Relaxed surfaces of CuNiAl4 (P4/mmm)

Miller indices refer to the conventional cell with roughly a = 4.0 Å, c = 5.7 Å. A slab's termination, or an adsorbate's site, needn't be the most stable one. Unless it was free, the lattice is the bulk crystal's, which may come from another functional.

A (001) slab (24 Al, 6 Cu and 6 Ni atoms), relaxed in r2SCAN with the first 18 atoms held:
36
Lattice="5.6754 0 0 0 5.6754 0 0 0 29.8183" pbc="T T F"
Al 1.419 1.419 11.311
Al 4.257 1.419 11.311
Al 1.419 4.257 11.311
Al 4.257 4.257 11.311
Cu 0 0 12.789
Cu 2.838 2.838 12.789
Al 1.419 1.419 14.267
Al 4.257 1.419 14.267
Al 1.419 4.257 14.267
Al 4.257 4.257 14.267
Ni 2.838 0 15.648
Ni 0 2.838 15.648
Al 1.419 1.419 17.03
Al 4.257 1.419 17.03
Al 1.419 4.257 17.03
Al 4.257 4.257 17.03
Cu 0 0 18.507
Cu 2.838 2.838 18.507
Cu 0 0 7.16
Cu 2.838 2.838 7.16
Al 1.419 1.419 8.568
Al 4.257 1.419 8.568
Al 1.419 4.257 8.568
Al 4.256 4.256 8.568
Ni 2.838 0 9.925
Ni 0 2.838 9.925
Al 1.399 1.399 19.979
Al 4.237 1.439 19.979
Al 1.439 4.237 19.979
Al 4.276 4.276 19.979
Ni 2.838 0 21.468
Ni 0 2.838 21.468
Al 4.634 1.042 22.612
Al 1.796 1.796 22.612
Al 3.879 3.879 22.612
Al 1.042 4.634 22.612

A (001) slab (24 Al, 6 Cu and 6 Ni atoms), relaxed in r2SCAN:
36
Lattice="4.0131 0 0 0 8.0262 0 0 0 31.2962" pbc="T T F"
Cu 0 0 7.194
Al 2.007 0 8.547
Al 0 2.079 8.574
Al 2.007 4.013 8.647
Al 0 5.947 8.574
Ni 2.007 2.016 9.888
Ni 2.007 6.01 9.888
Al 2.007 0 11.284
Al 0 2.012 11.304
Al 2.007 4.013 11.345
Al 0 6.014 11.304
Cu 0 0 12.763
Cu 0 4.013 12.805
Al 2.007 0 14.257
Al 0 2 14.267
Al 2.007 4.013 14.286
Al 0 6.027 14.267
Ni 2.007 2.007 15.648
Ni 2.007 6.02 15.648
Al 2.007 0 17.01
Al 0 2.014 17.029
Al 2.007 4.013 17.04
Al 0 6.013 17.029
Cu 0 0 18.492
Cu 0 4.013 18.534
Al 2.007 0 19.952
Al 0 2.001 19.992
Al 2.007 4.013 20.012
Al 0 6.025 19.992
Ni 2.007 1.997 21.408
Ni 2.007 6.03 21.408
Al 2.007 0 22.649
Al 0 1.934 22.723
Al 2.007 4.013 22.749
Al 0 6.092 22.723
Cu 0 4.013 24.102

A (101) slab (20 Al, 5 Cu and 5 Ni atoms), relaxed in r2SCAN:
30
Lattice="4.0131 0 0 0 6.9863 0 0 0 28.9777" pbc="T T F"
Al 2.007 3.452 7.318
Al 0 0.113 7.35
Cu 0 4.699 7.897
Ni 2.007 1.201 7.995
Al 0 2.355 8.747
Al 2.007 5.884 8.727
Al 2.007 1.169 10.379
Al 0 4.734 10.411
Cu 0 2.38 11.231
Ni 2.007 5.864 11.181
Al 0 0.011 11.998
Al 2.007 3.585 12.057
Al 2.007 5.85 13.633
Al 0 2.428 13.709
Cu 0 0.071 14.489
Ni 2.007 3.564 14.489
Al 2.007 1.277 15.345
Al 0 4.7 15.269
Al 2.007 3.543 16.921
Al 0 0.13 16.98
Cu 0 4.748 17.747
Ni 2.007 1.264 17.797
Al 0 2.394 18.567
Al 2.007 5.958 18.599
Al 0 4.773 20.231
Al 2.007 1.244 20.251
Ni 2.007 5.927 20.983
Cu 0 2.429 21.08
Al 0 0.028 21.627
Al 2.007 3.676 21.66

A (211) slab (24 Al, 6 Cu and 6 Ni atoms), relaxed in r2SCAN:
36
Lattice="6.9863 0 0 -2.3759 7.6987 0 0 0 23.5869" pbc="T T F"
Cu 0.35 2.189 7.746
Ni -0.804 6.038 7.791
Al 2.456 0.721 8.038
Al 1.302 4.572 8.033
Al 3.827 5.283 7.988
Al 4.956 1.508 8.122
Al -1.16 3.877 8.772
Al -2.323 7.639 8.771
Ni 3.392 3.109 9.009
Cu 2.197 6.927 8.973
Al -0.013 6.296 9.925
Al 1.266 2.443 9.955
Al 3.526 1.051 10.548
Al 2.393 4.89 10.555
Ni 1.183 0.334 10.95
Cu -0.036 4.159 10.995
Al 4.611 3.511 11.221
Al 3.527 7.315 11.27
Al -1.222 5.948 12.317
Al 0.071 2.053 12.365
Cu 4.717 1.405 12.592
Ni 3.498 5.231 12.637
Al 2.288 0.674 13.032
Al 1.155 4.514 13.039
Al 3.415 3.121 13.632
Al 2.319 6.967 13.662
Ni 1.29 2.455 14.578
Cu 0.108 6.336 14.614
Al 5.841 1.687 14.815
Al 4.628 5.624 14.816
Al -0.275 4.057 15.465
Al 2.225 4.843 15.549
Al 0.854 0.281 15.598
Al 3.379 0.992 15.554
Cu 4.331 3.376 15.841
Ni 3.11 7.225 15.796

A (100) slab (16 Al, 4 Cu and 4 Ni atoms), relaxed in r2SCAN with the first 12 atoms held:
24
Lattice="4.0131 0 0 0 5.7187 0 0 0 28.1859" pbc="T T F"
Cu 0 0 11.083
Al 2.007 1.478 11.083
Al 2.007 4.241 11.083
Al 0 1.478 13.09
Ni 2.007 2.859 13.09
Al 0 4.241 13.09
Cu 0 0 15.096
Al 2.007 1.478 15.096
Al 2.007 4.241 15.096
Al 0 1.478 17.103
Ni 2.007 2.859 17.103
Al 0 4.241 17.103
Cu 0 0 7.073
Al 2.007 1.416 7.173
Al 2.007 4.303 7.173
Al 0 1.473 9.081
Ni 2.007 2.859 9.065
Al 0 4.246 9.081
Cu 0 0 19.12
Al 2.007 1.486 19.109
Al 2.007 4.233 19.109
Al 0 1.497 21.069
Ni 2.007 2.859 21.065
Al 0 4.222 21.069

A (312) slab (36 Al, 9 Cu and 9 Ni atoms), relaxed in r2SCAN:
54
Lattice="8.0569 0 0 0.0613 9.855 0 0 0 23.4587" pbc="T T F"
Al 2.044 2.244 7.354
Al 5.981 2.159 7.374
Cu 2.048 9.506 7.358
Ni 6.072 9.482 7.447
Al 8.079 8.02 7.928
Al 4.054 7.99 7.965
Cu 8.043 3.136 8.213
Al 3.973 5.418 8.213
Al 4.023 0.733 8.267
Al 8.008 0.737 8.27
Ni 4.02 3.1 8.261
Al 0.06 5.485 8.352
Cu 6.039 6.636 9.133
Ni 2.04 6.652 9.169
Al 2.043 4.048 9.349
Al 6.003 4.024 9.351
Al 2.022 9.003 9.715
Al 6.085 9.057 9.694
Al 8 2.392 10.61
Al 4.055 2.464 10.571
Al 4.017 7.308 10.609
Al 8.1 7.355 10.575
Ni 8.09 9.83 10.637
Cu 3.984 0.011 10.676
Al 2.054 5.703 11.553
Al 6.014 5.652 11.598
Cu 1.999 3.256 11.729
Ni 6.027 3.256 11.729
Al 1.944 0.809 11.906
Al 6.041 0.86 11.861
Al 4.055 4.12 12.848
Ni 4.026 6.537 12.821
Cu 8.071 6.501 12.782
Al 8.099 9.059 12.849
Al 8 4.048 12.888
Al 4.016 9.012 12.884
Al 2.037 7.364 13.743
Al 6.031 7.31 13.764
Al 1.955 2.464 14.109
Al 6.052 2.488 14.107
Ni 2.019 9.715 14.29
Cu 6.077 9.731 14.325
Al 3.938 1.027 15.106
Al 0.025 1.094 15.245
Cu 4.012 3.376 15.246
Ni 8.035 3.412 15.198
Al 4.047 5.775 15.189
Al 8.032 5.779 15.191
Al 4.037 8.347 15.53
Al 8.062 8.377 15.494
Ni 6.044 6.885 16.012
Al 1.954 4.268 16.105
Al 6.074 4.353 16.085
Cu 2.011 6.861 16.101

A (102) slab (40 Al, 10 Cu and 10 Ni atoms), relaxed in r2SCAN with the first 24 atoms held:
60
Lattice="8.0262 0 0 0 9.8552 0 0 0 24.6977" pbc="T T F"
Cu 0 0.05 10.602
Cu 4.013 0.05 10.602
Al 0 2.542 10.642
Al 4.013 2.542 10.642
Al 0 7.413 10.563
Al 4.013 7.413 10.563
Al 2.007 5.779 11.727
Al 6.02 5.779 11.727
Al 2.007 0.908 11.806
Al 6.02 0.908 11.806
Ni 2.007 3.343 11.767
Ni 6.02 3.343 11.767
Al 0 4.145 12.892
Al 4.013 4.145 12.892
Cu 0 6.637 12.931
Cu 4.013 6.637 12.931
Al 0 9.129 12.97
Al 4.013 9.129 12.97
Ni 2.007 0.075 14.095
Ni 6.02 0.075 14.095
Al 2.007 2.511 14.056
Al 6.02 2.511 14.056
Al 2.007 7.494 14.135
Al 6.02 7.494 14.135
Al 2.007 2.205 7.393
Al 6.02 2.205 7.393
Ni 2.007 9.556 7.396
Ni 6.02 9.556 7.396
Al 0 8.064 7.906
Al 4.013 8.064 7.906
Al 0 0.77 8.189
Al 4.013 0.77 8.189
Cu 0 3.196 8.251
Cu 4.013 3.196 8.251
Al 0 5.562 8.396
Al 4.013 5.562 8.396
Ni 2.007 6.714 9.169
Ni 6.02 6.714 9.169
Al 2.007 4.152 9.439
Al 6.02 4.152 9.439
Al 2.007 9.065 9.628
Al 6.02 9.065 9.628
Al 0 0.88 15.024
Al 4.013 0.88 15.024
Al 0 5.828 15.292
Al 4.013 5.828 15.292
Cu 0 3.284 15.527
Cu 4.013 3.284 15.527
Ni 2.007 6.76 16.418
Ni 6.02 6.76 16.418
Al 2.007 9.097 16.415
Al 6.02 9.097 16.415
Al 2.007 4.475 16.526
Al 6.02 4.475 16.526
Al 2.007 1.875 16.717
Al 6.02 1.875 16.717
Al 0 7.546 17.321
Al 4.013 7.546 17.321
Cu 0 0.342 17.375
Cu 4.013 0.342 17.375

A (112) slab (24 Al, 6 Cu and 6 Ni atoms), relaxed in r2SCAN:
36
Lattice="5.6754 0 0 0 8.0569 0 0 0 24.2788" pbc="T T F"
Cu 0 4.061 7.115
Ni 0 0.045 7.19
Al 1.379 1.999 7.163
Al 4.296 1.999 7.163
Al 1.373 6.139 7.223
Al 4.303 6.139 7.223
Al 1.413 0.024 9.121
Al 4.262 0.024 9.121
Cu 2.838 2.067 9.125
Ni 2.838 6.09 9.089
Al 1.417 4.105 9.154
Al 4.259 4.105 9.154
Ni 0 4.09 11.139
Al 1.413 6.072 11.082
Al 4.263 6.072 11.082
Cu 0 0.058 11.165
Al 1.406 2.106 11.169
Al 4.269 2.106 11.169
Ni 2.838 2.091 13.14
Al 1.431 4.074 13.109
Al 4.244 4.074 13.109
Cu 2.838 6.122 13.113
Al 1.425 0.109 13.197
Al 4.251 0.109 13.197
Al 1.421 2.076 15.125
Al 4.254 2.076 15.125
Ni 0 0.09 15.19
Cu 0 4.114 15.154
Al 1.424 6.157 15.158
Al 4.251 6.157 15.158
Al 1.465 0.042 17.056
Al 4.21 0.042 17.056
Al 1.458 4.182 17.116
Al 4.217 4.182 17.116
Ni 2.838 6.136 17.089
Cu 2.838 2.119 17.164

A (201) slab (24 Al, 6 Cu and 6 Ni atoms), relaxed in r2SCAN with the first 14 atoms held:
36
Lattice="4.0131 0 0 0 12.1211 0 0 0 25.5003" pbc="T T F"
Al 2.007 5.462 10.857
Al 0 11.523 10.857
Ni 2.007 0.705 11.314
Al 0 2.009 11.772
Al 2.007 8.069 11.772
Cu 0 9.464 12.261
Al 0 4.798 12.75
Al 2.007 10.858 12.75
Ni 2.007 6.101 13.208
Al 2.007 1.344 13.665
Al 0 7.405 13.665
Cu 0 2.739 14.154
Al 2.007 4.133 14.644
Al 0 10.194 14.644
Al 0 0.872 7.265
Ni 2.007 2.1 7.587
Al 0 3.442 8.021
Al 2.007 9.451 8.259
Cu 0 10.816 8.474
Al 2.007 0.086 8.934
Al 0 6.143 8.988
Ni 2.007 7.414 9.463
Al 2.007 2.681 9.882
Al 0 8.696 9.879
Cu 0 4.074 10.384
Ni 2.007 11.498 15.102
Al 0 0.675 15.554
Al 2.007 6.772 15.588
Cu 0 8.144 16.056
Al 2.007 9.496 16.4
Al 0 3.417 16.546
Ni 2.007 4.731 16.944
Al 0 5.975 17.246
Al 2.007 0.039 17.38
Cu 0 1.351 17.955
Al 2.007 2.734 18.236

A (210) slab (48 Al, 12 Cu and 12 Ni atoms), relaxed in r2SCAN:
72
Lattice="8.9736 0 0 0 11.4375 0 0 0 24.9083" pbc="T T F"
Ni 1.174 8.553 7.24
Al 3.694 8.589 7.695
Al 8.118 7.269 7.899
Al 8.244 9.826 7.921
Cu 3.852 5.87 8.04
Cu 3.819 11.286 8.06
Al 6.596 5.054 8.205
Al 6.395 0.234 8.485
Al 8.652 2.876 8.572
Ni 6.218 8.773 8.721
Al 1.946 1.475 8.866
Ni 6.356 2.748 8.948
Al 1.96 4.267 8.864
Al 1.794 7.043 8.865
Al 1.788 10.118 8.856
Cu 8.889 0.189 9.563
Cu 8.89 5.558 9.56
Al 4.478 1.501 9.832
Al 4.537 4.215 9.768
Al 4.597 7.253 9.858
Al 4.517 9.969 9.95
Al 7.207 7.24 10.547
Ni 2.681 8.591 10.566
Al 7.209 9.989 10.644
Ni 2.75 2.873 10.678
Al 7.193 1.495 10.842
Al 7.184 4.2 10.796
Al 0.868 7.194 11.441
Al 0.913 1.508 11.548
Al 0.903 4.224 11.519
Al 0.882 10.001 11.474
Cu 5.396 0.015 11.644
Cu 5.423 5.744 11.573
Al 3.646 4.258 12.43
Al 3.57 7.216 12.416
Ni 8.066 8.587 12.358
Al 3.609 1.497 12.492
Al 3.533 9.976 12.478
Ni 8.087 2.868 12.551
Cu 1.755 0.025 13.335
Cu 1.783 5.734 13.264
Al 6.297 4.282 13.434
Al 6.266 7.227 13.36
Al 6.276 9.943 13.389
Al 6.311 1.475 13.468
Al 8.959 7.214 14.066
Al 8.969 9.919 14.113
Ni 4.429 8.592 14.231
Ni 4.498 2.872 14.342
Al 8.943 4.27 14.264
Al 8.945 1.521 14.361
Al 2.662 4.25 14.958
Al 2.582 1.534 15.05
Al 2.701 7.219 15.076
Al 2.642 9.933 15.14
Cu 7.264 5.908 15.345
Cu 7.262 11.276 15.348
Al 5.384 1.325 16.043
Al 5.233 7.194 16.042
Ni 0.823 8.467 15.961
Al 5.219 9.986 16.044
Al 5.391 4.4 16.052
Ni 0.961 3.055 16.187
Al 7.5 8.595 16.336
Al 0.784 5.953 16.423
Al 0.583 10.773 16.703
Cu 3.36 5.568 16.849
Cu 3.326 0.151 16.869
Al 8.034 1.551 17.01
Al 7.908 4.107 16.987
Al 3.485 2.87 17.214
Ni 6.005 2.834 17.668
